Relaxed crystal structures

V6MnGa (P4/mmm), relaxed in r2SCAN:
{"group": "P4/mmm", "cell": {"a": 4.202, "c": 5.97}, "sites": [["Ga", "1a", 0, 0, 0], ["Mn", "1d", 0.5, 0.5, 0.5], ["V", "1b", 0, 0, 0.5], ["V", "1c", 0.5, 0.5, 0], ["V", "4i", 0, 0.5, 0.2624]]}

Sr3PrMn2O8 (Amm2), relaxed in r2SCAN:
{"group": "Amm2", "cell": {"a": 5.452, "b": 5.452, "c": 12.317}, "sites": [["Sr", "2a", 0, 0, 0], ["Sr", "2a", 0, 0, 0.2846], ["Sr", "2b", 0.5, 0, 0.4969], ["Pr", "2b", 0.5, 0, 0.7792], ["Mn", "2a", 0, 0, 0.6393], ["Mn", "2b", 0.5, 0, 0.1396], ["O", "2a", 0, 0, 0.4843], ["O", "2a", 0, 0, 0.8005], ["O", "2b", 0.5, 0, 0.2987], ["O", "2b", 0.5, 0, 0.9751], ["O", "8f", 0.255, 0.2464, 0.644]]}
